Relaxed structures from a DFT study of Mn on Hf's site in HfO2 (P21/c)

They can include metastable forms and reference structures, such as a clean host or a free molecule. Learned potentials proposed many of the starting structures, and made any amorphous part.

A periodic cell (Hf47MnO96, net moment 3 μB), relaxed in HSE06:
144
Lattice="-4.2463 10.3485 -5.2284 4.2463 10.3485 5.2284 11.134 -5.1742 -5.2284" pbc="T T T"
Hf 7.752 7.556 -8.906
O 6.09 6.491 -7.948
O 6.674 3.969 -7.734
O 6.566 9.02 -7.645
O 3.444 6.899 -7.07
O 8.515 6.875 -7.068
O 8.528 1.705 -7.043
Mn 4.98 7.895 -7.006
Hf 5.115 2.819 -6.762
Hf -0.019 7.979 -6.747
Hf 7.343 0.219 -6.311
Hf 2.216 5.383 -6.305
Hf 7.28 5.459 -6.306
Hf 2.283 10.509 -6.34
Hf 7.309 10.522 -6.286
O 4.057 9.312 -6.096
O 9.035 -0.908 -5.974
O 3.927 4.312 -6.028
O 9.023 4.31 -6.026
O -1.209 9.462 -6.018
O 9.061 9.466 -6.021
O 10.891 6.508 -5.355
O 5.741 6.663 -5.408
O 0.682 11.649 -5.366
O 10.89 -3.835 -5.329
O 5.78 1.348 -5.344
O 10.883 1.327 -5.33
O 0.637 6.504 -5.347
O 5.77 11.7 -5.345
O 10.913 11.68 -5.348
O 6.23 3.882 -5.113
O 1.126 9.011 -5.122
O 6.407 9.182 -4.93
O 3.007 11.183 -4.496
O 8.08 0.86 -4.414
O 2.946 6.057 -4.441
O 8.054 6.067 -4.438
O -2.172 11.245 -4.432
O 8.137 11.287 -4.447
Hf 9.774 4.964 -4.16
Hf 4.727 10.075 -4.152
Hf 9.804 -0.205 -4.108
Hf 4.667 4.991 -4.147
Hf -0.455 10.139 -4.149
Hf 9.804 10.146 -4.146
Hf 9.775 15.313 -4.146
Hf 6.895 2.381 -3.703
Hf 12.031 2.368 -3.691
Hf 1.772 7.551 -3.698
Hf 6.888 7.591 -3.723
Hf 12.024 7.551 -3.704
Hf 1.797 12.679 -3.734
Hf 6.902 12.713 -3.706
Hf 12.03 12.731 -3.704
O 8.606 -1.751 -3.368
O 3.498 3.483 -3.408
O 8.61 3.464 -3.414
O -1.64 8.649 -3.406
O 3.483 8.64 -3.398
O 8.643 8.643 -3.403
O -1.678 13.842 -3.395
O 3.492 13.792 -3.424
O 8.598 13.839 -3.397
O 5.349 1.24 -2.73
O 10.468 1.237 -2.724
O 0.197 6.432 -2.724
O 5.331 6.429 -2.742
O 10.455 6.433 -2.738
O 0.206 11.608 -2.749
O 5.346 11.581 -2.733
O 10.46 11.628 -2.73
O 5.357 16.769 -2.722
O 5.812 -1.28 -2.505
O 0.673 3.915 -2.482
O 5.814 3.911 -2.498
O 10.922 3.914 -2.502
O 0.673 9.096 -2.5
O 10.945 9.105 -2.494
O 0.678 14.251 -2.511
O 5.794 14.261 -2.493
O 5.785 9.071 -2.445
O 2.537 12.021 -1.856
O 2.532 1.699 -1.823
O 7.672 1.675 -1.839
O 12.772 1.694 -1.825
O 2.518 6.868 -1.825
O 7.647 6.887 -1.819
O 12.776 6.872 -1.829
O 7.651 12.062 -1.814
O 2.53 17.217 -1.824
Hf -0.905 2.805 -1.517
Hf 4.249 2.793 -1.526
Hf 9.367 2.8 -1.526
Hf -0.909 7.996 -1.517
Hf 4.223 7.974 -1.513
Hf 9.352 7.982 -1.539
Hf 4.234 13.139 -1.533
Hf -0.896 13.156 -1.536
Hf 1.326 0.219 -1.08
Hf 1.332 5.393 -1.079
Hf 6.467 5.397 -1.1
Hf 11.577 5.387 -1.099
Hf 1.332 10.562 -1.088
Hf 6.459 10.567 -1.083
Hf 1.335 15.729 -1.092
O 3.043 4.278 -0.789
O 8.17 4.282 -0.796
O 13.287 4.291 -0.79
O 3.034 9.455 -0.775
O 8.178 9.479 -0.793
O 3.045 14.622 -0.791
O 4.895 6.498 -0.118
O 9.997 6.501 -0.121
O 4.891 11.687 -0.11
O 5.364 3.825 0.113
O 10.49 3.852 0.116
O 0.223 9.022 0.114
O 5.357 9.022 0.138
O 10.49 9.017 0.119
O 0.244 14.194 0.109
O 5.376 14.205 0.118
O 0.224 19.372 0.12
O 0.229 3.86 0.155
O 7.209 6.049 0.795
O 2.092 6.068 0.784
O 12.314 6.065 0.777
O 2.086 11.25 0.781
O 7.21 11.236 0.799
O 2.085 16.412 0.789
Hf 3.796 4.947 1.084
Hf 8.913 4.943 1.083
Hf 3.791 10.135 1.098
Hf 8.916 10.138 1.088
Hf 3.791 15.313 1.092
Hf 6.019 7.543 1.53
Hf 11.098 7.526 1.502
Hf 6.028 12.728 1.537
O 7.739 8.64 1.822
O 2.597 8.655 1.83
O 2.599 13.833 1.839
O 4.453 6.424 2.496
O 4.451 11.608 2.509
O 4.92 9.088 2.74
Hf 3.337 7.966 3.705

A periodic cell (Hf47MnO96, charge -1, net moment 4 μB), relaxed in HSE06:
144
Lattice="-4.2463 10.3485 -5.2284 4.2463 10.3485 5.2284 11.134 -5.1742 -5.2284" pbc="T T T"
Hf 7.778 7.516 -8.9
O 6.094 6.572 -8.106
O 6.694 4.017 -7.656
O 6.685 9.128 -7.728
O 8.5 6.907 -7.06
O 8.529 1.713 -7.04
O 3.398 6.884 -7.046
Hf 5.161 7.924 -6.776
Hf -0.018 7.976 -6.756
Hf 5.15 2.845 -6.735
Hf 7.341 0.217 -6.313
Hf 2.216 5.399 -6.312
Hf 2.233 10.549 -6.306
Hf 7.34 10.57 -6.318
Mn 7.45 5.295 -6.113
O 9.051 -0.886 -6.019
O 3.903 4.288 -6.015
O 9.041 4.301 -6.009
O -1.198 9.46 -6.019
O 3.936 9.453 -6.015
O 9.061 9.496 -6.021
O 10.915 -3.857 -5.388
O 5.767 1.292 -5.351
O 5.839 6.429 -5.396
O 10.9 1.337 -5.343
O 0.638 6.508 -5.338
O 10.902 6.502 -5.343
O 0.651 11.68 -5.342
O 5.776 11.675 -5.343
O 10.89 11.693 -5.339
O 1.12 9.017 -5.108
O 6.25 8.995 -5.122
O 6.182 3.757 -5.048
O 8.104 6.03 -4.461
O -2.151 11.233 -4.452
O 8.095 0.89 -4.44
O 2.97 6.07 -4.441
O 2.965 11.227 -4.423
O 8.087 11.231 -4.425
Hf 4.692 4.952 -4.157
Hf 4.679 10.127 -4.152
Hf 9.802 -0.221 -4.134
Hf 9.816 4.949 -4.137
Hf -0.453 10.138 -4.141
Hf 9.804 10.142 -4.139
Hf 9.818 15.349 -4.101
Hf 6.899 2.354 -3.692
Hf 12.031 2.373 -3.7
Hf 1.777 7.545 -3.697
Hf 6.905 7.525 -3.745
Hf 12.026 7.552 -3.706
Hf 1.771 12.726 -3.696
Hf 6.923 12.73 -3.686
Hf 12.021 12.755 -3.681
O 8.579 -1.664 -3.395
O 3.485 3.477 -3.399
O 8.612 3.471 -3.396
O -1.63 8.644 -3.402
O 3.484 8.649 -3.402
O 8.62 8.627 -3.43
O -1.64 13.833 -3.412
O 3.486 13.824 -3.405
O 8.633 13.832 -3.395
O 5.334 6.44 -2.755
O 5.331 1.253 -2.728
O 10.456 1.273 -2.732
O 0.2 6.437 -2.724
O 10.459 6.434 -2.735
O 0.208 11.605 -2.73
O 5.338 11.612 -2.733
O 10.465 11.63 -2.727
O 5.325 16.783 -2.729
O 5.793 -1.255 -2.496
O 0.678 3.923 -2.499
O 5.802 3.922 -2.473
O 10.937 3.921 -2.496
O 0.681 9.096 -2.492
O 5.812 9.092 -2.51
O 10.922 9.101 -2.496
O 0.678 14.267 -2.496
O 5.805 14.274 -2.497
O 7.657 6.858 -1.855
O 2.528 1.703 -1.832
O 7.654 1.701 -1.802
O 12.772 1.717 -1.816
O 2.526 6.877 -1.819
O 12.774 6.886 -1.822
O 2.526 12.058 -1.818
O 7.662 12.062 -1.815
O 2.517 17.222 -1.823
Hf -0.886 2.805 -1.524
Hf 4.236 2.806 -1.523
Hf 9.363 2.802 -1.522
Hf -0.901 7.984 -1.526
Hf 4.24 7.982 -1.534
Hf 9.355 7.971 -1.536
Hf -0.955 13.126 -1.537
Hf 4.235 13.159 -1.528
Hf 1.339 0.221 -1.095
Hf 1.332 5.387 -1.079
Hf 6.464 5.391 -1.092
Hf 11.597 5.394 -1.081
Hf 1.335 10.574 -1.091
Hf 6.47 10.574 -1.101
Hf 1.316 15.736 -1.082
O 3.046 4.292 -0.788
O 8.172 4.29 -0.787
O 13.303 4.302 -0.785
O 3.046 9.467 -0.795
O 8.165 9.452 -0.799
O 3.039 14.647 -0.789
O 4.896 6.508 -0.125
O 10.004 6.502 -0.124
O 4.895 11.683 -0.127
O 0.231 3.844 0.115
O 5.365 3.847 0.124
O 10.493 3.842 0.119
O 0.234 9.019 0.114
O 5.364 9.02 0.113
O 10.487 9.01 0.114
O 0.235 14.2 0.129
O 5.355 14.199 0.118
O 0.24 19.378 0.135
O 2.084 6.063 0.797
O 7.212 6.065 0.787
O 12.312 6.055 0.793
O 2.085 11.237 0.791
O 7.21 11.231 0.787
O 2.069 16.423 0.802
Hf 3.795 4.955 1.097
Hf 8.925 4.963 1.086
Hf 3.796 10.136 1.083
Hf 8.922 10.133 1.082
Hf 3.78 15.318 1.089
Hf 6.018 7.545 1.528
Hf 11.152 7.554 1.533
Hf 6.028 12.727 1.52
O 7.724 8.646 1.822
O 2.605 8.653 1.824
O 2.603 13.825 1.821
O 4.445 6.436 2.499
O 4.457 11.612 2.478
O 4.921 9.093 2.734
Hf 3.347 7.993 3.716

A periodic cell (Hf47MnO96, charge -2, net moment 5 μB), relaxed in HSE06:
144
Lattice="-4.2463 10.3485 -5.2284 4.2463 10.3485 5.2284 11.134 -5.1742 -5.2284" pbc="T T T"
Hf 7.778 7.519 -8.895
O 6.121 6.505 -8.047
O 6.644 3.874 -7.796
O 6.683 9.112 -7.728
O 8.527 1.699 -7.053
O 8.521 6.948 -7.065
O 3.382 6.89 -7.039
Hf 5.135 2.832 -6.757
Hf -0.014 7.974 -6.757
Hf 5.154 7.923 -6.746
Hf 7.342 0.214 -6.321
Mn 7.39 5.342 -6.317
Hf 2.212 5.391 -6.311
Hf 2.23 10.553 -6.31
Hf 7.339 10.566 -6.317
O 9.054 -0.891 -6.021
O 3.904 4.296 -6.03
O 9.144 4.265 -6
O -1.189 9.473 -6.033
O 3.937 9.455 -6.019
O 9.072 9.506 -6.033
O 10.909 -3.855 -5.371
O 5.766 1.292 -5.358
O 10.896 1.331 -5.339
O 0.628 6.506 -5.347
O 5.675 6.548 -5.271
O 10.911 6.511 -5.339
O 0.65 11.678 -5.346
O 5.766 11.679 -5.345
O 10.894 11.695 -5.337
O 6.172 3.766 -5.085
O 1.12 9.01 -5.113
O 6.274 9.032 -5.118
O 8.086 0.879 -4.439
O 2.932 6.032 -4.42
O -2.16 11.22 -4.442
O 2.959 11.216 -4.423
O 8.087 11.24 -4.432
O 8.105 6.067 -4.332
Hf 4.707 4.973 -4.169
Hf 9.757 4.96 -4.166
Hf 9.797 -0.225 -4.133
Hf -0.455 10.127 -4.14
Hf 4.682 10.119 -4.15
Hf 9.798 10.133 -4.137
Hf 9.811 15.318 -4.122
Hf 6.889 2.369 -3.713
Hf 12.027 2.381 -3.702
Hf 1.775 7.536 -3.698
Hf 6.901 7.514 -3.724
Hf 12.023 7.543 -3.701
Hf 1.768 12.717 -3.698
Hf 6.902 12.724 -3.697
Hf 12.008 12.745 -3.69
O 8.589 -1.684 -3.403
O 8.609 3.446 -3.402
O 3.49 3.469 -3.407
O -1.627 8.625 -3.424
O 3.491 8.629 -3.411
O 8.615 8.654 -3.406
O -1.63 13.825 -3.433
O 3.488 13.805 -3.419
O 8.57 13.848 -3.404
O 5.328 1.256 -2.734
O 10.454 1.262 -2.729
O 0.22 6.408 -2.734
O 5.325 6.423 -2.696
O 10.469 6.439 -2.719
O 0.204 11.598 -2.732
O 5.325 11.608 -2.733
O 10.451 11.588 -2.728
O 5.32 16.781 -2.732
O 5.797 -1.253 -2.498
O 0.682 3.908 -2.493
O 5.812 3.92 -2.487
O 10.926 3.917 -2.496
O 0.685 9.09 -2.503
O 5.797 9.102 -2.501
O 10.94 9.086 -2.495
O 0.685 14.268 -2.503
O 5.789 14.271 -2.497
O 2.526 1.711 -1.82
O 7.643 1.703 -1.805
O 12.771 1.722 -1.814
O 2.517 6.891 -1.805
O 7.624 6.912 -1.78
O 12.786 6.873 -1.821
O 2.517 12.057 -1.818
O 7.647 12.059 -1.819
O 2.512 17.233 -1.812
Hf -0.886 2.799 -1.522
Hf 4.239 2.81 -1.534
Hf 9.356 2.803 -1.531
Hf -0.895 7.987 -1.516
Hf 4.241 7.976 -1.529
Hf 9.355 7.971 -1.532
Hf -0.937 13.133 -1.539
Hf 4.228 13.147 -1.53
Hf 1.337 0.217 -1.093
Hf 1.331 5.387 -1.08
Hf 6.457 5.395 -1.085
Hf 11.584 5.39 -1.09
Hf 1.326 10.556 -1.079
Hf 6.468 10.568 -1.097
Hf 1.321 15.733 -1.077
O 3.055 4.305 -0.801
O 8.174 4.302 -0.8
O 13.298 4.295 -0.795
O 3.063 9.482 -0.804
O 8.176 9.474 -0.797
O 3.043 14.644 -0.803
O 4.888 6.511 -0.101
O 10.001 6.497 -0.117
O 4.897 11.68 -0.124
O 0.234 3.843 0.118
O 5.364 3.843 0.117
O 10.483 3.842 0.114
O 0.311 9.016 0.125
O 5.372 9.016 0.113
O 10.488 9.003 0.113
O 0.239 14.201 0.128
O 5.352 14.189 0.116
O 0.249 19.376 0.09
O 7.196 6.04 0.813
O 2.081 6.057 0.8
O 12.315 6.055 0.788
O 2.096 11.238 0.793
O 7.205 11.223 0.798
O 2.072 16.394 0.798
Hf 3.796 4.958 1.093
Hf 8.92 4.96 1.086
Hf 3.801 10.137 1.079
Hf 8.925 10.133 1.08
Hf 3.783 15.309 1.088
Hf 6.018 7.545 1.531
Hf 11.156 7.546 1.532
Hf 6.034 12.73 1.526
O 2.62 8.644 1.817
O 7.735 8.633 1.811
O 2.611 13.813 1.821
O 4.444 6.432 2.508
O 4.46 11.604 2.487
O 4.933 9.093 2.72
Hf 3.352 7.987 3.705

A periodic cell (Hf47MnO96, net moment 3 μB), relaxed in DD-r2SCAN (22% exact exchange):
144
Lattice="-4.2408 10.328 -5.2028 4.2408 10.328 5.2028 11.0645 -5.164 -5.2028" pbc="T T T"
Hf 7.685 7.545 -8.86
O 6.03 6.476 -7.901
O 6.626 3.962 -7.7
O 6.518 9.003 -7.609
O 8.451 1.721 -6.99
O 3.397 6.9 -7.021
O 8.441 6.879 -7.015
Mn 4.938 7.876 -6.966
Hf 5.07 2.81 -6.727
Hf -0.038 7.961 -6.713
Hf 7.285 0.216 -6.279
Hf 2.186 5.371 -6.274
Hf 7.225 5.444 -6.275
Hf 2.251 10.486 -6.306
Hf 7.254 10.5 -6.256
O 4.025 9.306 -6.076
O 8.984 -0.888 -5.958
O 3.903 4.324 -6.014
O 8.973 4.32 -6.011
O -1.208 9.463 -6.004
O 9.012 9.467 -6.007
O 5.687 6.653 -5.377
O 10.814 -3.824 -5.296
O 5.728 1.347 -5.312
O 10.806 1.327 -5.298
O 0.611 6.494 -5.315
O 10.814 6.498 -5.322
O 0.655 11.629 -5.333
O 5.718 11.677 -5.313
O 10.837 11.66 -5.315
O 6.189 3.872 -5.092
O 1.11 8.993 -5.099
O 6.361 9.158 -4.915
O 2.967 11.148 -4.458
O 8.012 0.839 -4.374
O 2.906 6.03 -4.402
O 7.984 6.036 -4.398
O -2.189 11.205 -4.392
O 8.071 11.248 -4.408
Hf 9.742 -0.202 -4.085
Hf 4.634 4.986 -4.127
Hf 9.713 4.959 -4.137
Hf -0.465 10.124 -4.127
Hf 4.691 10.059 -4.13
Hf 9.744 10.129 -4.124
Hf 9.716 15.287 -4.124
Hf 6.848 2.38 -3.685
Hf 11.958 2.368 -3.672
Hf 1.75 7.541 -3.678
Hf 11.951 7.541 -3.684
Hf 6.84 7.58 -3.703
Hf 1.775 12.66 -3.714
Hf 6.855 12.693 -3.687
Hf 11.957 12.71 -3.685
O 8.565 -1.764 -3.363
O 8.571 3.438 -3.413
O 3.483 3.46 -3.408
O -1.63 8.614 -3.405
O 3.465 8.609 -3.392
O 8.601 8.608 -3.402
O 3.479 13.748 -3.422
O -1.667 13.797 -3.393
O 8.558 13.794 -3.395
O 5.307 1.237 -2.71
O 10.402 1.233 -2.704
O 0.18 6.419 -2.704
O 5.288 6.416 -2.722
O 10.387 6.419 -2.718
O 0.19 11.585 -2.729
O 5.305 11.557 -2.713
O 10.394 11.603 -2.71
O 5.315 16.737 -2.702
O 5.781 -1.274 -2.496
O 0.668 3.91 -2.474
O 5.784 3.907 -2.49
O 10.866 3.909 -2.494
O 0.667 9.081 -2.491
O 10.888 9.09 -2.486
O 0.674 14.225 -2.503
O 5.765 14.237 -2.484
O 5.754 9.056 -2.437
O 2.5 1.715 -1.796
O 7.616 1.69 -1.812
O 12.69 1.711 -1.798
O 2.486 6.874 -1.797
O 7.589 6.893 -1.792
O 12.694 6.878 -1.802
O 2.506 12.016 -1.829
O 7.593 12.058 -1.786
O 2.498 17.203 -1.797
Hf -0.904 2.797 -1.508
Hf 4.224 2.785 -1.518
Hf 9.317 2.791 -1.517
Hf -0.909 7.977 -1.508
Hf 4.199 7.956 -1.503
Hf 9.301 7.964 -1.53
Hf -0.895 13.127 -1.527
Hf 4.21 13.111 -1.523
Hf 1.314 0.217 -1.073
Hf 1.319 5.38 -1.072
Hf 6.429 5.384 -1.093
Hf 11.514 5.374 -1.093
Hf 1.319 10.539 -1.081
Hf 6.421 10.544 -1.075
Hf 1.323 15.696 -1.086
O 3.038 4.289 -0.8
O 8.141 4.293 -0.808
O 13.233 4.302 -0.802
O 3.028 9.455 -0.785
O 8.148 9.48 -0.805
O 3.04 14.612 -0.803
O 4.864 6.488 -0.11
O 9.94 6.491 -0.114
O 4.859 11.666 -0.102
O 5.344 3.817 0.108
O 10.445 3.843 0.112
O 0.226 9.003 0.111
O 5.337 9.003 0.134
O 10.444 8.997 0.114
O 0.249 14.165 0.105
O 5.355 14.175 0.114
O 0.229 19.333 0.116
O 0.232 3.852 0.152
O 2.069 6.038 0.799
O 7.161 6.019 0.81
O 12.242 6.036 0.79
O 2.063 11.21 0.796
O 7.162 11.196 0.814
O 2.063 16.362 0.803
Hf 3.781 4.942 1.08
Hf 8.873 4.939 1.08
Hf 3.776 10.119 1.095
Hf 8.877 10.122 1.084
Hf 3.776 15.287 1.088
Hf 5.991 7.532 1.524
Hf 11.046 7.516 1.496
Hf 6 12.707 1.53
O 2.602 8.619 1.806
O 7.72 8.604 1.797
O 2.603 13.788 1.815
O 4.43 6.411 2.491
O 4.429 11.585 2.503
O 4.91 9.073 2.723
Hf 3.333 7.948 3.689

A periodic cell (Hf47MnO96, charge -1, net moment 4 μB), relaxed in DD-r2SCAN (22% exact exchange):
144
Lattice="-4.2408 10.328 -5.2028 4.2408 10.328 5.2028 11.0645 -5.164 -5.2028" pbc="T T T"
Hf 7.71 7.499 -8.857
O 6.039 6.544 -8.055
O 6.635 9.106 -7.696
O 6.642 3.993 -7.64
O 8.45 1.73 -6.986
O 3.347 6.887 -6.994
O 8.421 6.905 -7.002
Hf 5.107 2.831 -6.707
Hf 5.116 7.904 -6.742
Hf -0.037 7.954 -6.722
Hf 7.284 0.211 -6.283
Hf 2.185 5.382 -6.281
Hf 2.2 10.523 -6.276
Hf 7.284 10.542 -6.288
Mn 7.393 5.29 -6.086
O 9.004 -0.865 -6.01
O 3.882 4.295 -6.005
O 8.984 4.318 -6
O -1.196 9.46 -6.009
O 3.911 9.451 -6.004
O 9.012 9.493 -6.01
O 10.839 -3.85 -5.356
O 5.797 6.413 -5.372
O 5.716 1.293 -5.319
O 10.823 1.334 -5.312
O 0.613 6.494 -5.307
O 10.826 6.489 -5.31
O 0.625 11.657 -5.311
O 5.724 11.651 -5.312
O 10.813 11.669 -5.308
O 1.105 8.994 -5.088
O 6.208 8.972 -5.102
O 6.154 3.753 -5.038
O 8.027 0.865 -4.4
O 2.931 6.037 -4.403
O 8.04 5.999 -4.399
O -2.168 11.189 -4.414
O 2.921 11.183 -4.384
O 8.018 11.184 -4.386
Hf 9.743 -0.22 -4.114
Hf 4.663 4.943 -4.141
Hf 9.754 4.943 -4.114
Hf -0.462 10.118 -4.121
Hf 4.645 10.108 -4.131
Hf 9.745 10.123 -4.118
Hf 9.76 15.314 -4.084
Hf 6.852 2.352 -3.677
Hf 11.957 2.369 -3.683
Hf 1.755 7.53 -3.68
Hf 6.862 7.512 -3.724
Hf 11.954 7.538 -3.687
Hf 1.748 12.702 -3.678
Hf 6.874 12.704 -3.67
Hf 11.945 12.733 -3.663
O 8.541 -1.684 -3.398
O 3.472 3.45 -3.402
O 8.576 3.438 -3.4
O -1.62 8.605 -3.404
O 3.47 8.609 -3.403
O 8.581 8.592 -3.427
O -1.629 13.779 -3.41
O 3.472 13.774 -3.407
O 8.59 13.781 -3.4
O 5.29 1.247 -2.71
O 10.39 1.264 -2.713
O 0.182 6.421 -2.705
O 5.294 6.423 -2.739
O 10.394 6.416 -2.713
O 0.19 11.578 -2.711
O 5.295 11.584 -2.715
O 10.397 11.597 -2.709
O 5.284 16.745 -2.71
O 5.764 -1.253 -2.489
O 0.673 3.916 -2.492
O 5.774 3.914 -2.47
O 10.882 3.913 -2.489
O 0.675 9.077 -2.486
O 5.782 9.074 -2.503
O 10.87 9.08 -2.488
O 0.672 14.238 -2.489
O 5.774 14.244 -2.49
O 2.496 1.718 -1.806
O 7.595 1.716 -1.776
O 12.688 1.73 -1.791
O 2.493 6.879 -1.794
O 7.596 6.87 -1.818
O 12.693 6.889 -1.795
O 2.493 12.051 -1.791
O 7.604 12.054 -1.79
O 2.484 17.207 -1.796
Hf -0.885 2.793 -1.517
Hf 4.212 2.795 -1.517
Hf 9.313 2.791 -1.515
Hf -0.904 7.965 -1.518
Hf 4.216 7.96 -1.528
Hf 9.307 7.951 -1.525
Hf -0.954 13.094 -1.527
Hf 4.21 13.127 -1.52
Hf 1.327 0.215 -1.091
Hf 1.319 5.371 -1.074
Hf 6.426 5.376 -1.087
Hf 11.534 5.377 -1.075
Hf 1.322 10.546 -1.085
Hf 6.433 10.548 -1.096
Hf 1.304 15.699 -1.076
O 3.041 4.3 -0.801
O 8.143 4.301 -0.803
O 13.249 4.31 -0.801
O 3.041 9.465 -0.809
O 8.138 9.454 -0.812
O 3.035 14.636 -0.804
O 4.863 6.493 -0.12
O 9.949 6.49 -0.115
O 4.863 11.659 -0.121
O 0.236 3.83 0.111
O 5.344 3.835 0.117
O 10.446 3.83 0.113
O 0.233 8.997 0.105
O 5.344 8.997 0.106
O 10.442 8.989 0.108
O 0.238 14.166 0.122
O 5.335 14.167 0.112
O 0.246 19.335 0.122
O 2.06 6.027 0.811
O 7.162 6.028 0.803
O 12.241 6.021 0.807
O 2.061 11.191 0.805
O 7.161 11.187 0.802
O 2.045 16.367 0.816
Hf 3.779 4.944 1.092
Hf 8.884 4.954 1.081
Hf 3.782 10.117 1.077
Hf 8.882 10.114 1.078
Hf 3.764 15.289 1.084
Hf 5.99 7.531 1.519
Hf 11.1 7.538 1.525
Hf 6.001 12.704 1.512
O 2.61 8.613 1.795
O 7.706 8.605 1.794
O 2.61 13.773 1.793
O 4.422 6.418 2.492
O 4.435 11.584 2.471
O 4.911 9.075 2.712
Hf 3.343 7.97 3.695

A periodic cell (Hf47MnO96, charge -2, net moment 5 μB), relaxed in DD-r2SCAN (22% exact exchange):
144
Lattice="-4.2408 10.328 -5.2028 4.2408 10.328 5.2028 11.0645 -5.164 -5.2028" pbc="T T T"
Hf 7.712 7.507 -8.849
O 6.063 6.487 -7.998
O 6.593 3.869 -7.761
O 6.632 9.097 -7.696
O 8.45 1.717 -6.999
O 3.329 6.897 -6.987
O 8.44 6.957 -7.007
Hf 5.091 2.824 -6.723
Hf 5.107 7.908 -6.712
Hf -0.033 7.956 -6.723
Hf 7.284 0.211 -6.29
Mn 7.326 5.33 -6.286
Hf 2.18 5.379 -6.28
Hf 2.197 10.53 -6.28
Hf 7.282 10.543 -6.286
O 9.007 -0.867 -6.01
O 3.88 4.308 -6.018
O 9.098 4.284 -5.991
O -1.187 9.476 -6.022
O 3.911 9.458 -6.006
O 9.025 9.51 -6.023
O 10.832 -3.845 -5.338
O 5.714 1.294 -5.326
O 10.819 1.331 -5.307
O 0.603 6.496 -5.315
O 10.834 6.501 -5.306
O 0.623 11.658 -5.314
O 5.714 11.659 -5.313
O 10.818 11.675 -5.306
O 5.627 6.54 -5.243
O 6.135 3.761 -5.067
O 1.105 8.991 -5.093
O 6.232 9.014 -5.098
O 8.018 0.858 -4.399
O 2.892 6.002 -4.381
O -2.178 11.178 -4.401
O 2.916 11.174 -4.383
O 8.019 11.197 -4.391
O 8.029 6.028 -4.284
Hf 9.738 -0.22 -4.112
Hf 4.674 4.967 -4.148
Hf 9.696 4.954 -4.146
Hf -0.464 10.111 -4.118
Hf 4.647 10.104 -4.128
Hf 9.739 10.117 -4.117
Hf 9.751 15.291 -4.101
Hf 6.843 2.369 -3.696
Hf 11.954 2.38 -3.683
Hf 1.753 7.524 -3.68
Hf 6.852 7.504 -3.706
Hf 11.95 7.532 -3.683
Hf 1.745 12.696 -3.68
Hf 6.854 12.702 -3.679
Hf 11.938 12.724 -3.672
O 8.55 -1.7 -3.405
O 3.475 3.443 -3.408
O 8.573 3.416 -3.405
O -1.615 8.588 -3.426
O 3.476 8.594 -3.411
O 8.576 8.615 -3.409
O -1.616 13.774 -3.434
O 3.474 13.758 -3.421
O 8.532 13.799 -3.407
O 5.286 1.252 -2.715
O 10.388 1.258 -2.71
O 0.202 6.395 -2.714
O 5.283 6.409 -2.678
O 10.402 6.425 -2.701
O 0.188 11.574 -2.712
O 5.282 11.582 -2.714
O 10.384 11.564 -2.709
O 5.278 16.746 -2.713
O 5.766 -1.247 -2.491
O 0.677 3.904 -2.486
O 5.782 3.915 -2.481
O 10.871 3.912 -2.489
O 0.68 9.075 -2.496
O 5.767 9.086 -2.494
O 10.884 9.071 -2.488
O 0.68 14.243 -2.495
O 5.759 14.245 -2.49
O 2.493 1.73 -1.792
O 7.584 1.722 -1.778
O 12.688 1.741 -1.786
O 2.484 6.897 -1.778
O 7.563 6.923 -1.75
O 12.702 6.881 -1.794
O 2.484 12.054 -1.79
O 7.588 12.056 -1.792
O 2.479 17.221 -1.785
Hf -0.885 2.791 -1.514
Hf 4.214 2.802 -1.526
Hf 9.306 2.794 -1.523
Hf -0.896 7.971 -1.508
Hf 4.216 7.958 -1.521
Hf 9.305 7.953 -1.524
Hf -0.937 13.104 -1.529
Hf 4.204 13.119 -1.522
Hf 1.325 0.215 -1.088
Hf 1.318 5.374 -1.075
Hf 6.42 5.382 -1.081
Hf 11.522 5.377 -1.084
Hf 1.313 10.533 -1.074
Hf 6.43 10.545 -1.092
Hf 1.308 15.7 -1.072
O 3.05 4.317 -0.814
O 8.145 4.316 -0.815
O 13.244 4.308 -0.809
O 3.058 9.484 -0.818
O 8.148 9.478 -0.812
O 3.04 14.637 -0.817
O 4.856 6.501 -0.096
O 9.945 6.488 -0.111
O 4.865 11.66 -0.117
O 0.239 3.832 0.114
O 5.344 3.834 0.111
O 10.437 3.833 0.109
O 0.314 8.994 0.119
O 5.351 8.997 0.108
O 10.442 8.984 0.108
O 0.242 14.17 0.122
O 5.332 14.16 0.111
O 0.253 19.335 0.085
O 2.057 6.024 0.816
O 7.147 6.007 0.828
O 12.243 6.023 0.803
O 2.073 11.196 0.808
O 7.156 11.18 0.813
O 2.049 16.341 0.813
Hf 3.78 4.952 1.088
Hf 8.879 4.954 1.082
Hf 3.786 10.12 1.075
Hf 8.885 10.117 1.075
Hf 3.768 15.283 1.084
Hf 5.99 7.533 1.523
Hf 11.102 7.535 1.524
Hf 6.005 12.708 1.518
O 2.626 8.606 1.79
O 7.716 8.595 1.784
O 2.616 13.766 1.794
O 4.423 6.418 2.501
O 4.438 11.58 2.481
O 4.922 9.079 2.702
Hf 3.347 7.968 3.687
